Relaxed structures: ScFe4As2

Films of ScFe4As2 were cut with (001) or (100) faces. Each has the bulk's composition, and bare surfaces. Indices refer to the conventional cell of the ordered crystal (P42/mnm). The in-plane lattice was held at the bulk's, and all atoms relaxed.

The (001) surface of ScFe4As2 (P42/mnm), 9.3 Å film, spin-polarized, relaxed in PBEsol:
35
Lattice="6.9496 0 0 0 6.9496 0 0 0 20.4151" pbc="T T F"
As 1.923 1.923 6.249
As 5.027 5.027 6.249
Fe 4.09 1.012 6.522
Fe 5.937 2.86 6.522
Fe 1.012 4.09 6.522
Fe 2.86 5.937 6.522
Sc 0 0 6.694
Sc 3.475 3.475 8.215
Fe 2.45 0.664 8.322
Fe 0.664 2.45 8.322
Fe 6.286 4.499 8.322
Fe 4.499 6.286 8.322
As 5.461 1.489 8.383
As 1.489 5.461 8.383
Sc 0 0 10.208
Fe 4.082 1.015 10.208
As 2.008 2.008 10.208
Fe 5.934 2.868 10.208
Fe 1.015 4.082 10.208
As 4.942 4.942 10.208
Fe 2.868 5.934 10.208
As 5.461 1.489 12.033
As 1.489 5.461 12.033
Fe 2.45 0.664 12.093
Fe 0.664 2.45 12.093
Fe 6.286 4.499 12.093
Fe 4.499 6.286 12.093
Sc 3.475 3.475 12.2
Sc 0 0 13.721
Fe 4.09 1.012 13.893
Fe 5.937 2.86 13.893
Fe 1.012 4.09 13.893
Fe 2.86 5.937 13.893
As 1.923 1.923 14.166
As 5.027 5.027 14.166
